Relaxed structures from a DFT study of an adlayer of EtCp on Al/Ir-terminated IrAl(110)

They can include metastable forms and reference structures, such as a clean host or a free molecule. Learned potentials proposed many of the starting structures, and made any amorphous part.

A slab (Al32C21H27Ir32), relaxed in rev-vdW-DF2 with the first 32 atoms held:
112
Lattice="10.4141 0 0 -3.4714 9.8185 0 0 0 27.5" pbc="T T F"
Ir 0.868 1.227 6
Al 3.471 1.227 6
Ir 6.075 1.227 6
Al 8.678 1.227 6
Al 0 3.682 6
Ir 2.603 3.682 6
Al 5.207 3.682 6
Ir 7.81 3.682 6
Ir -0.868 6.136 6
Al 1.736 6.136 6
Ir 4.339 6.136 6
Al 6.943 6.136 6
Al -1.736 8.591 6
Ir 0.868 8.591 6
Al 3.471 8.591 6
Ir 6.075 8.591 6
Al 0 0 8.126
Ir 2.603 0 8.126
Al 5.207 0 8.126
Ir 7.81 0 8.126
Ir -0.868 2.455 8.126
Al 1.736 2.455 8.126
Ir 4.339 2.455 8.126
Al 6.943 2.455 8.126
Al -1.736 4.909 8.126
Ir 0.868 4.909 8.126
Al 3.471 4.909 8.126
Ir 6.075 4.909 8.126
Ir -2.603 7.364 8.126
Al 0 7.364 8.126
Ir 2.603 7.364 8.126
Al 5.207 7.364 8.126
Ir 0.865 1.236 10.232
Ir 6.104 1.211 10.206
Ir 2.571 3.705 10.213
Al 5.205 3.686 10.245
Ir 7.843 3.659 10.219
Ir -0.864 6.121 10.206
Ir 4.3 6.169 10.231
Ir 0.885 8.593 10.22
Ir 6.073 8.581 10.222
Al 3.47 1.232 10.266
Al 8.676 1.23 10.286
Al 0.002 3.675 10.301
Al 1.744 6.132 10.291
Al 6.939 6.133 10.276
Al -1.742 8.588 10.287
Al 3.472 8.594 10.298
Ir 4.329 2.459 12.243
Ir 6.065 4.909 12.254
Al -0.012 7.36 12.276
Al 5.21 0.046 12.391
Ir 7.834 0.043 12.384
Ir 9.496 2.425 12.425
Al 1.742 2.469 12.424
Al 8.652 4.91 12.386
Ir 0.884 4.952 12.402
Ir 2.555 7.349 12.443
Ir -2.595 7.413 12.409
Al 5.214 7.364 12.424
Ir -0.929 9.789 12.398
Al 6.937 9.814 12.373
Al 6.853 2.493 12.545
Al 3.523 4.861 12.532
C 9.362 1.54 14.445
C 8.23 0.553 14.529
C 1.751 6.897 14.455
C -1.604 7.605 14.453
C -0.958 8.975 14.5
C 8.803 2.855 14.617
C 1.269 5.475 14.55
H -0.956 6.734 14.608
C 3.188 6.884 14.595
H 0.107 9.04 14.742
H -0.072 1.277 14.836
H 2.921 2.654 14.831
H 1.155 7.687 14.911
C 7.078 1.339 14.994
C 7.393 2.688 14.977
H -1.023 3.71 14.953
C 2.439 4.723 15.03
C 3.568 5.516 14.971
H 6.693 5.785 14.98
H 3.747 7.748 14.959
H 2.13 9.628 14.956
H 0.343 5.304 15.117
H 4.966 9.431 15.054
H 4.959 1.43 15.278
H 6.716 3.495 15.251
H 4.57 5.206 15.252
C 7.641 7.672 15.298
C -1.796 9.743 15.385
C 5.801 0.752 15.499
C 2.397 3.326 15.547
H 1.344 2.996 15.586
H 1.895 0.944 15.683
C 6.866 6.498 15.805
C -2.864 8.975 15.833
H 5.877 6.834 16.159
H 6.758 9.313 16.503
H -1.831 5.42 16.635
C 3.053 3.184 16.928
H 4.12 3.449 16.883
C 5.863 0.448 17.005
C 7.604 5.804 16.963
H 3.21 9.567 17.234
H 2.982 2.149 17.295
H 7.022 4.951 17.344
H 1.449 9.811 17.346
H 6.031 1.368 17.583
H 2.573 3.845 17.664
H 7.78 6.501 17.795

A slab (Al32C21H27Ir32), relaxed in rev-vdW-DF2 with the first 32 atoms held:
112
Lattice="10.4141 0 0 -3.4714 9.8185 0 0 0 27.5" pbc="T T F"
Ir 0.868 1.227 6
Al 3.471 1.227 6
Ir 6.075 1.227 6
Al 8.678 1.227 6
Al 0 3.682 6
Ir 2.603 3.682 6
Al 5.207 3.682 6
Ir 7.81 3.682 6
Ir -0.868 6.136 6
Al 1.736 6.136 6
Ir 4.339 6.136 6
Al 6.943 6.136 6
Al -1.736 8.591 6
Ir 0.868 8.591 6
Al 3.471 8.591 6
Ir 6.075 8.591 6
Al 0 0 8.126
Ir 2.603 0 8.126
Al 5.207 0 8.126
Ir 7.81 0 8.126
Ir -0.868 2.455 8.126
Al 1.736 2.455 8.126
Ir 4.339 2.455 8.126
Al 6.943 2.455 8.126
Al -1.736 4.909 8.126
Ir 0.868 4.909 8.126
Al 3.471 4.909 8.126
Ir 6.075 4.909 8.126
Ir -2.603 7.364 8.126
Al 0 7.364 8.126
Ir 2.603 7.364 8.126
Al 5.207 7.364 8.126
Ir 0.866 1.236 10.232
Ir 6.104 1.211 10.205
Ir 2.571 3.705 10.214
Al 5.205 3.686 10.245
Ir 7.843 3.658 10.219
Ir -0.866 6.122 10.203
Ir 4.3 6.168 10.231
Ir 0.886 8.592 10.219
Ir 6.072 8.583 10.224
Al 3.469 1.232 10.266
Al 8.676 1.229 10.289
Al 0.002 3.674 10.299
Al 1.745 6.132 10.287
Al 6.939 6.133 10.275
Al -1.742 8.589 10.286
Al 3.473 8.593 10.299
Ir 4.332 2.455 12.243
Ir 6.063 4.911 12.253
Al -0.014 7.361 12.272
Al 5.213 0.039 12.388
Ir 7.826 0.044 12.392
Ir 9.504 2.426 12.426
Al 1.749 2.47 12.427
Al 8.651 4.911 12.383
Ir 0.877 4.96 12.395
Ir 2.558 7.341 12.442
Ir -2.597 7.415 12.407
Al 5.213 7.364 12.426
Ir -0.928 9.788 12.399
Al 6.936 9.816 12.375
Al 6.86 2.501 12.541
Al 3.519 4.85 12.539
C 9.359 1.522 14.443
C 8.206 0.565 14.542
C 1.243 5.501 14.535
C 1.772 6.909 14.457
C -1.615 7.598 14.451
C -0.948 8.958 14.499
C 8.836 2.853 14.608
H -0.977 6.719 14.605
C 3.208 6.843 14.599
H 0.121 9.007 14.728
H 4.966 1.148 14.796
H -0.081 1.232 14.833
H 1.206 7.715 14.921
C 7.078 1.379 15.021
C 7.423 2.72 14.98
H -0.968 3.689 14.952
C 2.389 4.704 14.994
C 3.544 5.46 14.958
H 6.661 5.809 14.977
H 3.8 7.686 14.956
H 1.421 2.818 15.059
H 0.314 5.354 15.105
H 4.921 9.44 15.07
H 4.534 5.104 15.23
H 3.175 2.744 15.315
H 6.78 3.549 15.268
C 7.636 7.681 15.303
C -1.765 9.734 15.394
C 5.771 0.834 15.499
H 2.34 9.55 15.473
C 2.268 3.329 15.55
H 1.952 0.927 15.698
C 6.843 6.518 15.805
C -2.844 8.982 15.844
H 5.856 6.864 16.158
H 6.787 9.33 16.52
H -1.873 5.408 16.631
C 5.393 1.311 16.908
H 5.286 2.405 16.939
C 7.57 5.81 16.962
C 2.026 3.366 17.069
H 4.435 0.868 17.221
H 1.115 3.937 17.308
H 6.974 4.967 17.345
H 1.905 2.351 17.477
H 6.162 1.028 17.643
H 2.871 3.844 17.585
H 7.76 6.504 17.794

A slab (Al32C28H36Ir32), relaxed in rev-vdW-DF2 with the first 32 atoms held:
128
Lattice="10.4141 0 0 -3.4714 9.8185 0 0 0 27.5" pbc="T T F"
Ir 0.868 1.227 6
Al 3.471 1.227 6
Ir 6.075 1.227 6
Al 8.678 1.227 6
Al 0 3.682 6
Ir 2.603 3.682 6
Al 5.207 3.682 6
Ir 7.81 3.682 6
Ir -0.868 6.136 6
Al 1.736 6.136 6
Ir 4.339 6.136 6
Al 6.943 6.136 6
Al -1.736 8.591 6
Ir 0.868 8.591 6
Al 3.471 8.591 6
Ir 6.075 8.591 6
Al 0 0 8.126
Ir 2.603 0 8.126
Al 5.207 0 8.126
Ir 7.81 0 8.126
Ir -0.868 2.455 8.126
Al 1.736 2.455 8.126
Ir 4.339 2.455 8.126
Al 6.943 2.455 8.126
Al -1.736 4.909 8.126
Ir 0.868 4.909 8.126
Al 3.471 4.909 8.126
Ir 6.075 4.909 8.126
Ir -2.603 7.364 8.126
Al 0 7.364 8.126
Ir 2.603 7.364 8.126
Al 5.207 7.364 8.126
Ir 0.877 1.217 10.215
Ir 6.079 1.226 10.239
Ir 2.605 3.672 10.237
Ir 7.82 3.674 10.203
Ir -0.86 6.137 10.245
Ir 4.347 6.138 10.199
Ir 0.871 8.587 10.213
Ir 6.078 8.591 10.249
Al 3.469 1.202 10.28
Al 8.691 1.224 10.284
Al 0.015 3.691 10.293
Al 5.203 3.667 10.277
Al 1.75 6.136 10.273
Al 6.951 6.129 10.274
Al -1.739 8.575 10.311
Al 3.488 8.606 10.295
Al 1.713 2.463 12.349
Al 6.933 2.472 12.344
Ir 6.155 4.86 12.34
Al 5.184 7.372 12.349
Ir 4.349 2.345 12.415
Ir -0.797 2.39 12.369
Al -1.674 4.814 12.38
Ir 0.988 4.947 12.439
Al 3.577 4.883 12.36
Ir 2.68 7.295 12.357
Al -0.017 7.386 12.352
Al 1.806 9.73 12.386
Al -3.36 9.784 12.406
Ir -0.778 9.773 12.41
Ir 7.92 0.046 12.462
Ir 7.803 7.228 12.451
C 3.046 2.083 14.227
C 0.797 6.247 14.237
C 7.759 1.376 14.28
C 6.521 6.965 14.276
H 6.776 1.848 14.443
H 2.289 2.864 14.407
C 6.03 5.554 14.438
H -0.206 6.671 14.418
C 8.982 2.216 14.493
C 1.999 7.123 14.458
H 5.812 7.788 14.462
C 2.682 0.669 14.561
C 4.402 2.31 14.696
H 8.796 3.242 14.827
C 1.098 4.954 14.812
H 4.987 5.454 14.759
H 1.79 8.147 14.785
C 8.009 0.084 14.876
H 1.657 0.51 14.91
H 4.774 3.304 14.939
C 7.828 7.033 14.888
H 0.324 4.231 15.069
H 3.743 9.2 15.128
H -2.116 7.978 15.152
C 7.01 4.932 15.32
C 9.807 1.42 15.4
C 2.83 6.355 15.39
C 3.73 0.237 15.509
C 4.737 1.168 15.539
C 2.293 5.115 15.643
C 8.039 5.794 15.627
C 9.233 0.197 15.661
H 6.899 3.928 15.738
H 0.303 1.797 15.873
H 3.713 6.771 15.877
H -0.045 7.971 15.93
H 5.622 1.119 16.174
H 2.818 3.164 16.448
H 5.945 8.044 16.55
C 0.073 8.921 16.47
H -0.423 6.018 16.563
C 2.641 4.197 16.785
C -1.407 5.569 16.758
C 6.139 9.1 16.793
H -1.234 4.484 16.878
H 4.753 4.705 17.045
H -0.901 9.081 16.973
H -3.192 9.179 16.987
H 2.141 8.573 17.078
H 1.74 4.135 17.429
C 1.159 8.773 17.532
C 3.825 4.655 17.634
H 4.285 9.378 17.92
H -2.126 7.214 18.01
H 3.65 5.655 18.062
C -1.955 6.13 18.081
C 5.372 9.458 18.077
H 1.246 9.684 18.143
H 0.931 7.932 18.203
H 7.499 5.657 18.337
H 9.061 0.672 18.387
H 3.996 3.957 18.466
H -1.248 5.95 18.906
H 5.647 8.781 18.9

A slab (Al32C28H36Ir32), relaxed in rev-vdW-DF2 with the first 32 atoms held:
128
Lattice="10.4141 0 0 -3.4714 9.8185 0 0 0 27.5" pbc="T T F"
Ir 0.868 1.227 6
Al 3.471 1.227 6
Ir 6.075 1.227 6
Al 8.678 1.227 6
Al 0 3.682 6
Ir 2.603 3.682 6
Al 5.207 3.682 6
Ir 7.81 3.682 6
Ir -0.868 6.136 6
Al 1.736 6.136 6
Ir 4.339 6.136 6
Al 6.943 6.136 6
Al -1.736 8.591 6
Ir 0.868 8.591 6
Al 3.471 8.591 6
Ir 6.075 8.591 6
Al 0 0 8.126
Ir 2.603 0 8.126
Al 5.207 0 8.126
Ir 7.81 0 8.126
Ir -0.868 2.455 8.126
Al 1.736 2.455 8.126
Ir 4.339 2.455 8.126
Al 6.943 2.455 8.126
Al -1.736 4.909 8.126
Ir 0.868 4.909 8.126
Al 3.471 4.909 8.126
Ir 6.075 4.909 8.126
Ir -2.603 7.364 8.126
Al 0 7.364 8.126
Ir 2.603 7.364 8.126
Al 5.207 7.364 8.126
Ir 0.878 1.217 10.214
Ir 6.08 1.226 10.239
Ir 2.605 3.672 10.237
Ir 7.821 3.674 10.203
Ir -0.861 6.138 10.247
Ir 4.348 6.137 10.2
Ir 0.871 8.586 10.213
Al 3.47 1.203 10.279
Al 8.691 1.224 10.282
Al 0.016 3.691 10.291
Al 5.204 3.667 10.277
Al 1.75 6.135 10.273
Al 6.951 6.128 10.276
Al -1.739 8.576 10.311
Al 3.487 8.606 10.294
Ir 6.079 8.589 10.251
Al 1.714 2.462 12.348
Al 6.934 2.474 12.344
Ir 6.159 4.859 12.344
Al 5.181 7.372 12.348
Ir 4.35 2.346 12.414
Ir -0.796 2.389 12.366
Al -1.674 4.814 12.381
Ir 0.985 4.945 12.44
Al 3.578 4.883 12.361
Ir 2.677 7.293 12.357
Al -0.016 7.388 12.352
Al 1.805 9.73 12.387
Al -3.36 9.785 12.405
Ir -0.777 9.776 12.409
Ir 7.917 0.046 12.462
Ir 7.806 7.231 12.46
C 3.052 2.089 14.226
C 0.794 6.242 14.238
C 7.759 1.377 14.276
C 6.496 6.963 14.257
H 6.78 1.855 14.445
H 2.295 2.872 14.407
C 6.047 5.542 14.444
H -0.207 6.675 14.415
H 5.763 7.768 14.438
C 8.987 2.211 14.487
C 2.002 7.111 14.458
C 2.686 0.675 14.558
C 4.408 2.314 14.695
H 8.802 3.237 14.824
C 1.085 4.948 14.817
H 5.008 5.423 14.769
H 1.799 8.135 14.788
C 8.004 0.081 14.866
H 1.662 0.518 14.909
H 4.784 3.306 14.939
C 7.801 7.083 14.865
H 0.306 4.229 15.073
H -2.183 8.047 15.132
H 3.734 9.203 15.124
C 9.81 1.408 15.392
C 7.032 4.973 15.365
C 2.83 6.337 15.388
C 3.734 0.24 15.503
C 4.742 1.17 15.535
C 2.284 5.102 15.645
C 9.229 0.188 15.653
C 8.026 5.875 15.663
H 6.926 3.983 15.812
H 0.307 1.78 15.867
H 3.718 6.747 15.872
H -0.047 7.974 15.911
H 5.628 1.119 16.17
H 2.81 3.149 16.447
H -0.38 5.884 16.502
C 0.078 8.919 16.456
H 5.906 8.038 16.554
C 2.629 4.181 16.787
C -1.428 5.778 16.821
C 6.121 9.093 16.791
H -0.895 9.077 16.964
H -3.209 9.151 16.989
H 9.07 3.602 17.075
H 4.739 4.695 17.052
H 2.148 8.568 17.055
H 1.727 4.115 17.428
H -1.618 6.654 17.47
C 1.167 8.76 17.514
C 3.81 4.641 17.64
C -1.568 4.507 17.659
H 4.269 9.423 17.908
H 7.825 4.402 18.058
H 3.63 5.639 18.069
C 5.356 9.477 18.069
H 1.253 9.664 18.135
H 0.942 7.91 18.175
H 9.07 0.687 18.374
H 3.981 3.942 18.471
H -0.874 4.534 18.512
H 5.609 8.798 18.898

A slab (Al32C28H36Ir32), relaxed in rev-vdW-DF2 with the first 32 atoms held:
128
Lattice="10.4141 0 0 -3.4714 9.8185 0 0 0 27.5" pbc="T T F"
Ir 0.868 1.227 6
Al 3.471 1.227 6
Ir 6.075 1.227 6
Al 8.678 1.227 6
Al 0 3.682 6
Ir 2.603 3.682 6
Al 5.207 3.682 6
Ir 7.81 3.682 6
Ir -0.868 6.136 6
Al 1.736 6.136 6
Ir 4.339 6.136 6
Al 6.943 6.136 6
Al -1.736 8.591 6
Ir 0.868 8.591 6
Al 3.471 8.591 6
Ir 6.075 8.591 6
Al 0 0 8.126
Ir 2.603 0 8.126
Al 5.207 0 8.126
Ir 7.81 0 8.126
Ir -0.868 2.455 8.126
Al 1.736 2.455 8.126
Ir 4.339 2.455 8.126
Al 6.943 2.455 8.126
Al -1.736 4.909 8.126
Ir 0.868 4.909 8.126
Al 3.471 4.909 8.126
Ir 6.075 4.909 8.126
Ir -2.603 7.364 8.126
Al 0 7.364 8.126
Ir 2.603 7.364 8.126
Al 5.207 7.364 8.126
Ir 0.871 1.22 10.209
Ir 6.086 1.22 10.228
Ir 2.6 3.687 10.213
Ir 7.816 3.676 10.21
Ir -0.873 6.141 10.227
Ir 4.337 6.14 10.213
Ir 0.87 8.592 10.217
Ir 6.066 8.595 10.241
Al 3.471 1.22 10.27
Al 8.688 1.228 10.288
Al 0.009 3.69 10.292
Al 5.204 3.673 10.292
Al 1.742 6.142 10.274
Al 6.945 6.13 10.278
Al -1.743 8.581 10.31
Al 3.477 8.599 10.313
Al 1.712 2.48 12.338
Al 6.904 2.473 12.348
Al -0.03 7.386 12.346
Al 5.178 7.368 12.348
Ir 2.695 0.003 12.391
Ir 4.326 2.337 12.378
Ir -0.795 2.385 12.376
Al -1.656 4.821 12.388
Al 3.566 4.849 12.383
Ir 6.161 4.88 12.365
Ir 0.984 4.955 12.386
Ir 7.813 7.228 12.418
Ir 2.634 7.28 12.391
Al 1.813 9.75 12.39
Al -3.361 9.769 12.397
Ir 7.932 0.032 12.464
C 7.765 1.387 14.257
C 6.636 6.992 14.327
H 6.772 1.839 14.422
C 0.868 5.91 14.411
C 2.666 0.819 14.508
C 3.467 2.095 14.453
C 8.98 2.227 14.503
C 6.038 5.618 14.468
C 1.843 7.062 14.498
H 5.969 7.853 14.482
H 2.921 3.033 14.618
H -0.19 6.143 14.594
H 1.587 0.9 14.685
H 4.976 5.576 14.734
H 1.425 8.053 14.716
C 8.009 0.086 14.835
H 8.789 3.255 14.829
C 7.88 6.971 15.055
H 3.73 9.218 15.074
C 1.447 4.853 15.202
C 4.598 1.872 15.312
H -1.966 7.872 15.267
C 9.772 1.434 15.446
H 0.955 3.898 15.378
C 6.933 4.924 15.369
C 2.881 6.604 15.387
C -0.088 9.785 15.417
H 5.328 2.641 15.545
C 9.196 0.208 15.686
C 8.004 5.722 15.746
H 3.718 7.215 15.729
H 6.759 3.924 15.765
C 2.631 5.3 15.829
H -0.434 8.811 15.754
C 4.528 0.606 15.918
H 0.228 1.828 15.972
H -0.677 4.614 16.415
H 4.335 4.131 16.454
H 6.276 8.091 16.519
H 2.542 9.057 16.702
C -1.418 5.328 16.811
H 0.017 6.977 16.779
C 6.027 9.113 16.844
C 3.427 4.583 16.885
C 5.391 0.085 17.038
H 7.023 1.544 16.99
H 2.35 2.68 16.973
H -2.324 9.719 17.241
H 5.089 9.007 17.425
C -0.676 6.485 17.478
C 2.639 3.509 17.637
H 8.437 4.764 17.579
H 3.795 5.341 17.598
C 6.273 1.149 17.692
H 1.246 9.469 17.8
C -3.285 9.624 17.771
H -1.375 7.243 17.862
H 5.668 1.993 18.057
H 1.722 3.928 18.08
H -0.065 0.796 18.183
H -0.072 6.12 18.322
H 3.244 3.078 18.449
H 6.818 0.73 18.551
H -3.138 8.934 18.614

A slab (Al32C28H36Ir32), relaxed in rev-vdW-DF2 with the first 32 atoms held:
128
Lattice="10.4141 0 0 -3.4714 9.8185 0 0 0 27.5" pbc="T T F"
Ir 0.868 1.227 6
Al 3.471 1.227 6
Ir 6.075 1.227 6
Al 8.678 1.227 6
Al 0 3.682 6
Ir 2.603 3.682 6
Al 5.207 3.682 6
Ir 7.81 3.682 6
Ir -0.868 6.136 6
Al 1.736 6.136 6
Ir 4.339 6.136 6
Al 6.943 6.136 6
Al -1.736 8.591 6
Ir 0.868 8.591 6
Al 3.471 8.591 6
Ir 6.075 8.591 6
Al 0 0 8.126
Ir 2.603 0 8.126
Al 5.207 0 8.126
Ir 7.81 0 8.126
Ir -0.868 2.455 8.126
Al 1.736 2.455 8.126
Ir 4.339 2.455 8.126
Al 6.943 2.455 8.126
Al -1.736 4.909 8.126
Ir 0.868 4.909 8.126
Al 3.471 4.909 8.126
Ir 6.075 4.909 8.126
Ir -2.603 7.364 8.126
Al 0 7.364 8.126
Ir 2.603 7.364 8.126
Al 5.207 7.364 8.126
Ir 0.877 1.217 10.215
Ir 6.081 1.226 10.237
Ir 2.607 3.671 10.235
Ir 7.821 3.675 10.203
Ir -0.866 6.139 10.245
Ir 4.347 6.139 10.2
Ir 0.868 8.587 10.212
Al 3.468 1.202 10.279
Al 8.692 1.225 10.284
Al 0.017 3.692 10.293
Al 5.205 3.667 10.276
Al 1.747 6.134 10.271
Al 6.95 6.128 10.277
Al -1.74 8.575 10.313
Al 3.486 8.607 10.293
Ir 6.079 8.591 10.251
Al 6.934 2.474 12.342
Ir 6.157 4.856 12.344
Al 5.181 7.374 12.346
Ir 4.346 2.341 12.411
Ir -0.791 2.392 12.368
Al 1.716 2.466 12.352
Al -1.67 4.814 12.383
Al 3.577 4.883 12.359
Ir 0.991 4.954 12.429
Ir 2.673 7.297 12.352
Al -0.016 7.384 12.355
Al 1.805 9.732 12.383
Al -3.36 9.785 12.406
Ir -0.779 9.773 12.41
Ir 7.918 0.049 12.463
Ir 7.805 7.226 12.461
C 3.067 2.088 14.236
C 7.765 1.391 14.274
C 0.801 6.204 14.27
C 6.49 6.956 14.259
H 6.788 1.872 14.442
H 2.33 2.884 14.432
C 6.03 5.539 14.443
C 1.966 7.142 14.447
H 5.762 7.768 14.436
C 8.994 2.22 14.491
H -0.216 6.587 14.456
C 2.678 0.676 14.558
C 4.433 2.277 14.688
H 8.814 3.247 14.829
H 4.987 5.423 14.759
H 1.723 8.163 14.76
C 8.002 0.092 14.861
H 1.651 0.533 14.908
H 4.838 3.258 14.926
C 1.178 4.947 14.876
C 7.79 7.066 14.879
H 0.46 4.165 15.124
H -2.187 8.027 15.143
H 3.725 9.222 15.12
C 2.873 6.423 15.336
C 9.809 1.412 15.399
C 7.002 4.962 15.369
C 3.72 0.218 15.499
C 4.75 1.124 15.523
C 2.407 5.158 15.623
C 9.224 0.193 15.654
C 8.002 5.856 15.673
H 6.886 3.974 15.815
H 3.771 6.871 15.767
H 0.304 1.78 15.882
H -0.09 7.956 15.919
H 5.638 1.053 16.15
H -0.403 5.786 16.511
C 0.041 8.905 16.458
H 2.627 3.227 16.573
H 5.905 8.041 16.551
C 2.929 4.275 16.725
H 4.033 4.279 16.733
C -1.455 5.738 16.832
C 6.107 9.096 16.794
H -0.933 9.079 16.956
H -3.227 9.163 17.008
H 8.955 3.565 17.127
H 2.1 8.521 17.075
H -1.601 6.633 17.466
C 1.121 8.742 17.524
C 8.754 4.489 17.69
H 4.236 9.406 17.886
H 7.722 4.431 18.069
H 1.329 4.741 18.14
C 2.428 4.745 18.1
C 5.32 9.471 18.062
H 1.222 9.655 18.131
H 0.875 7.909 18.199
H 2.766 5.771 18.308
H 9.019 0.683 18.371
H -0.986 4.504 18.559
H 2.802 4.088 18.9
H 5.569 8.794 18.894

A slab (Al32C35H45Ir32), relaxed in rev-vdW-DF2 with the first 32 atoms held:
144
Lattice="10.4141 0 0 -3.4714 9.8185 0 0 0 27.5" pbc="T T F"
Ir 0.868 1.227 6
Al 3.471 1.227 6
Ir 6.075 1.227 6
Al 8.678 1.227 6
Al 0 3.682 6
Ir 2.603 3.682 6
Al 5.207 3.682 6
Ir 7.81 3.682 6
Ir -0.868 6.136 6
Al 1.736 6.136 6
Ir 4.339 6.136 6
Al 6.943 6.136 6
Al -1.736 8.591 6
Ir 0.868 8.591 6
Al 3.471 8.591 6
Ir 6.075 8.591 6
Al 0 0 8.126
Ir 2.603 0 8.126
Al 5.207 0 8.126
Ir 7.81 0 8.126
Ir -0.868 2.455 8.126
Al 1.736 2.455 8.126
Ir 4.339 2.455 8.126
Al 6.943 2.455 8.126
Al -1.736 4.909 8.126
Ir 0.868 4.909 8.126
Al 3.471 4.909 8.126
Ir 6.075 4.909 8.126
Ir -2.603 7.364 8.126
Al 0 7.364 8.126
Ir 2.603 7.364 8.126
Al 5.207 7.364 8.126
Ir 0.876 1.221 10.225
Ir 6.04 1.246 10.21
Ir 2.638 3.656 10.214
Ir 7.812 3.683 10.197
Ir 4.337 6.133 10.213
Ir -0.891 6.16 10.207
Ir 0.869 8.592 10.223
Ir 6.101 8.574 10.208
Al 3.467 1.221 10.34
Al 8.688 1.229 10.268
Al 0.009 3.673 10.274
Al 5.2 3.68 10.311
Al 1.736 6.131 10.269
Al 6.933 6.122 10.272
Al -1.73 8.596 10.311
Al 3.467 8.603 10.272
Ir 7.821 0.029 12.254
Ir 0.867 4.906 12.252
Al 5.155 7.416 12.346
Al 0.026 0.013 12.448
Ir -0.82 2.425 12.405
Al 6.963 2.471 12.356
Al -1.689 4.865 12.406
Ir 6.154 4.89 12.367
Ir 2.599 7.332 12.383
Ir 7.815 7.276 12.374
Al -0.007 7.352 12.439
Ir -0.854 9.779 12.442
Al 1.747 9.811 12.45
Al 1.744 2.454 12.468
Ir 4.324 2.49 12.456
Al 3.488 4.915 12.456
C 6.445 7.007 14.16
H 5.688 7.785 14.4
H 8.227 3.241 14.512
H 5.303 3.482 14.544
C 6.101 5.606 14.53
H 3.328 0.989 14.587
H 6.598 1.196 14.609
C 4.763 2.523 14.632
C 9.207 2.711 14.554
C 2.509 7.124 14.59
C 7.795 7.246 14.622
C 2.681 0.11 14.66
H 1.444 7.388 14.653
H 5.071 5.439 14.847
H -2.265 8.241 14.83
H 0.756 1.26 14.959
H 0.01 4.581 14.99
H 2.068 4.945 15.022
H 8.374 0.697 15.245
C 5.714 1.522 15.156
H 3.475 9.086 15.163
C 1.432 0.503 15.34
C 2.677 5.816 15.259
C -0.334 3.614 15.357
C 3.38 8.024 15.362
C 8.947 1.584 15.495
C 7.128 5.224 15.523
C 8.149 6.141 15.481
H 0.862 8.65 15.539
C -0.165 8.983 15.609
H 2.938 3.336 15.739
C 3.805 2.682 15.759
H -1.371 6.138 16.1
C 3.537 5.962 16.318
C 5.41 1.215 16.45
H 7.414 3.245 16.371
C 4.001 7.334 16.372
C -2.116 9.687 16.55
C -0.21 3.141 16.636
H 5.835 3.953 16.617
C 6.908 4.196 16.589
C 9.47 1.89 16.715
C -0.935 8.875 16.739
C 4.234 1.961 16.847
H 3.828 5.177 17.018
H 5.982 0.549 17.096
H 5.996 7.43 17.124
H 0.953 6.846 17.244
H 5.117 8.958 17.172
C 5.006 7.875 17.343
H -2.912 9.784 17.285
H 1.585 3.848 17.549
H 9.345 1.305 17.625
C 0.506 3.81 17.776
H 0.196 4.866 17.83
C 7.343 4.665 17.981
H 8.415 4.901 18.016
C -0.631 8.142 18.01
H 1.535 8.341 17.973
C 0.773 7.553 18.068
H 2.735 1.36 18.249
C 3.648 1.982 18.232
H -1.386 7.344 18.156
H 6.791 5.565 18.294
H 3.309 3.006 18.461
H 7.152 3.873 18.722
C 4.656 7.614 18.813
H -0.784 8.831 18.863
H 4.54 6.537 19.012
H 0.95 7.02 19.014
H 0.665 2.115 19.146
C 0.302 3.153 19.14
H 3.711 8.105 19.089
H 4.89 0.464 19.205
C 4.603 1.517 19.334
H 5.527 2.117 19.34
H -0.761 3.14 19.425
H 5.446 7.993 19.478
H 0.852 3.701 19.92
H 4.131 1.614 20.322
